Relaxed structures: Pnma ZrPtGe(001) on P-3m1 SnSe2(0001)

1 cell of ZrPtGe(001) on 2 of SnSe2(0001), with [010] along [11-20]; the film is strained by −0.5% and −3.6% in the plane and +2.1% along its normal. The learned potential PET-MAD placed the film on the substrate, for up to three pairs of terminations. DFT then relaxed up to 6 Å on each side of the interface, with the rest of the substrate held and the rest of the film rigid, and the same atoms of each slab alone.

The interface (6 Ge, 6 Pt, 16 Se, 8 Sn and 6 Zr atoms), relaxed in r2SCAN+rVV10:
42
Lattice="3.8345 0 0 0 6.6416 0 0 0 48" pbc="T T F"
Se 1.925 1.112 6.779
Se 0.008 4.433 6.779
Sn 0.008 0.003 8.347
Sn 1.925 3.324 8.347
Se 0.005 2.217 9.921
Se 1.922 5.537 9.921
Se 1.917 1.107 12.954
Se 0 4.428 12.954
Sn 0 0 14.53
Sn 1.917 3.321 14.53
Se 0 2.214 16.105
Se 1.917 5.535 16.105
Se 1.917 1.107 19.174
Se 0 4.428 19.174
Sn 0 0 20.75
Sn 1.917 3.321 20.75
Se 0 2.214 22.325
Se 1.917 5.535 22.325
Se 1.915 1.058 25.308
Se 3.832 4.407 25.292
Sn 3.832 6.593 26.837
Sn 1.915 3.303 26.858
Se 3.832 1.956 29.261
Se 1.915 5.649 29.304
Pt 3.832 5.616 30.939
Zr 1.915 1.071 31.057
Ge 3.832 3.216 31.266
Zr 1.915 4.437 32.824
Ge 3.832 6.448 33.201
Pt 3.831 2.267 33.579
Pt 1.914 0.283 34.729
Ge 1.914 2.849 35.126
Zr 3.832 4.803 35.547
Zr 3.832 1.476 36.695
Ge 1.915 6.219 37.144
Pt 1.917 3.67 37.559
Pt 3.834 5.591 38.652
Ge 3.83 3.026 38.967
Zr 1.911 0.989 39.614
Zr 1.911 4.409 40.604
Pt 3.831 2.195 41.255
Ge 3.826 6.271 41.266

The strained slab of Pnma ZrPtGe(001) alone (6 Ge, 6 Pt and 6 Zr atoms), relaxed in r2SCAN+rVV10:
18
Lattice="3.8345 0 0 0 6.6416 0 0 0 24" pbc="T T F"
Ge 0.001 2.931 6.898
Pt 0.001 5.511 6.882
Zr 1.918 1.034 7.543
Zr 1.918 4.285 8.566
Ge 0.001 6.303 9.176
Pt 0.001 2.239 9.461
Pt 1.918 0.319 10.56
Ge 1.918 2.875 10.996
Zr 0.001 4.778 11.448
Zr 0.002 1.453 12.555
Ge 1.919 6.197 13.004
Pt 1.92 3.648 13.419
Pt 0.003 5.569 14.512
Ge 3.834 3.003 14.828
Zr 1.915 0.967 15.475
Zr 1.915 4.387 16.465
Pt 0.001 2.173 17.115
Ge 3.83 6.249 17.127

The interface (6 Ge, 6 Pt, 16 Se, 8 Sn and 6 Zr atoms), relaxed in r2SCAN+rVV10:
42
Lattice="3.8345 0 0 0 6.6416 0 0 0 48" pbc="T T F"
Se 1.925 1.112 6.591
Se 0.008 4.433 6.591
Sn 0.008 0.003 8.159
Sn 1.925 3.324 8.159
Se 0.005 2.217 9.732
Se 1.922 5.537 9.732
Se 1.917 1.107 12.766
Se 0 4.428 12.766
Sn 0 0 14.341
Sn 1.917 3.321 14.341
Se 0 2.214 15.917
Se 1.917 5.535 15.917
Se 1.917 1.107 18.986
Se 0 4.428 18.986
Sn 0 0 20.561
Sn 1.917 3.321 20.561
Se 0 2.214 22.137
Se 1.917 5.535 22.137
Se 0.003 4.455 25.007
Se 1.92 1.151 25.173
Sn 1.92 3.429 26.62
Sn 0.003 6.598 26.652
Se 0.005 1.98 28.996
Se 1.922 5.785 29.52
Ge 0.006 3.68 30.651
Zr 1.923 1.386 30.886
Zr 1.923 4.792 32.078
Ge 0.005 0.084 32.464
Pt 0.005 2.599 33.018
Pt 1.923 0.635 34.046
Ge 1.923 3.25 34.434
Zr 0.006 5.194 34.899
Zr 0.006 1.818 35.998
Ge 1.923 6.538 36.488
Pt 1.926 4.016 36.861
Pt 0.008 6.048 38.133
Ge 0.006 3.448 38.259
Zr 1.92 1.464 38.848
Zr 1.921 4.683 39.988
Pt 3.833 2.74 40.6
Ge 0.003 6.394 40.846
Pt 1.92 0.991 41.459

The strained slab of Pnma ZrPtGe(001) alone (6 Ge, 6 Pt and 6 Zr atoms), relaxed in r2SCAN+rVV10:
18
Lattice="3.8345 0 0 0 6.6416 0 0 0 24" pbc="T T F"
Ge 0.008 3.412 6.59
Zr 1.925 1.603 7.162
Zr 1.926 4.711 8.078
Ge 0.008 0.023 8.345
Pt 0.008 2.605 9.08
Pt 1.925 0.667 10.015
Ge 1.925 3.297 10.476
Zr 0.008 5.245 10.826
Zr 0.008 1.845 12.004
Ge 1.926 6.564 12.481
Pt 1.929 4.042 12.854
Pt 0.01 6.075 14.126
Ge 0.008 3.474 14.252
Zr 1.923 1.49 14.841
Zr 1.923 4.71 15.981
Pt 0.001 2.766 16.594
Ge 0.006 6.421 16.839
Pt 1.923 1.017 17.453

The interface (6 Ge, 6 Pt, 16 Se, 8 Sn and 6 Zr atoms), relaxed in r2SCAN+rVV10:
42
Lattice="3.8345 0 0 0 6.6416 0 0 0 48" pbc="T T F"
Se 1.925 1.112 6.571
Se 0.008 4.433 6.571
Sn 0.008 0.003 8.139
Sn 1.925 3.324 8.139
Se 0.005 2.217 9.712
Se 1.922 5.537 9.712
Se 1.917 1.107 12.745
Se 0 4.428 12.745
Sn 0 0 14.321
Sn 1.917 3.321 14.321
Se 0 2.214 15.896
Se 1.917 5.535 15.896
Se 1.917 1.107 18.965
Se 0 4.428 18.965
Sn 0 0 20.541
Sn 1.917 3.321 20.541
Se 0 2.214 22.116
Se 1.917 5.535 22.116
Se 3.821 4.59 24.965
Se 1.898 1.089 25.24
Sn 1.903 3.435 26.418
Sn 3.815 0.088 26.895
Se 3.809 2.85 28.497
Se 1.898 6.341 29.651
Pt 1.897 2.241 30.25
Pt 3.816 0.294 31.327
Ge 3.815 3.038 31.523
Zr 1.898 4.911 31.964
Zr 1.898 1.529 33.186
Ge 3.815 6.232 33.67
Pt 3.815 3.652 34.009
Pt 1.897 5.592 35.114
Ge 1.898 3.048 35.546
Zr 3.816 1.129 35.987
Zr 3.814 4.409 37.141
Ge 1.897 6.344 37.512
Pt 1.899 2.325 38.006
Pt 3.816 0.391 38.904
Ge 3.812 3.04 39.67
Zr 1.893 4.961 39.944
Zr 1.895 1.414 40.797
Ge 3.812 6.285 41.454

The strained slab of Pnma ZrPtGe(001) alone (6 Ge, 6 Pt and 6 Zr atoms), relaxed in r2SCAN+rVV10:
18
Lattice="3.8345 0 0 0 6.6416 0 0 0 24" pbc="T T F"
Pt 1.898 2.019 6.548
Ge 3.815 3.268 7.151
Pt 3.816 0.276 7.384
Zr 1.898 4.991 8.035
Zr 1.898 1.547 9.143
Ge 3.815 6.221 9.734
Pt 3.815 3.592 9.862
Pt 1.898 5.584 11.13
Ge 1.898 3.068 11.523
Zr 3.816 1.154 11.987
Zr 3.814 4.434 13.141
Ge 1.897 6.37 13.512
Pt 1.899 2.35 14.006
Pt 3.816 0.417 14.905
Ge 3.812 3.065 15.67
Zr 1.892 4.986 15.944
Zr 1.894 1.44 16.797
Ge 3.811 6.311 17.455
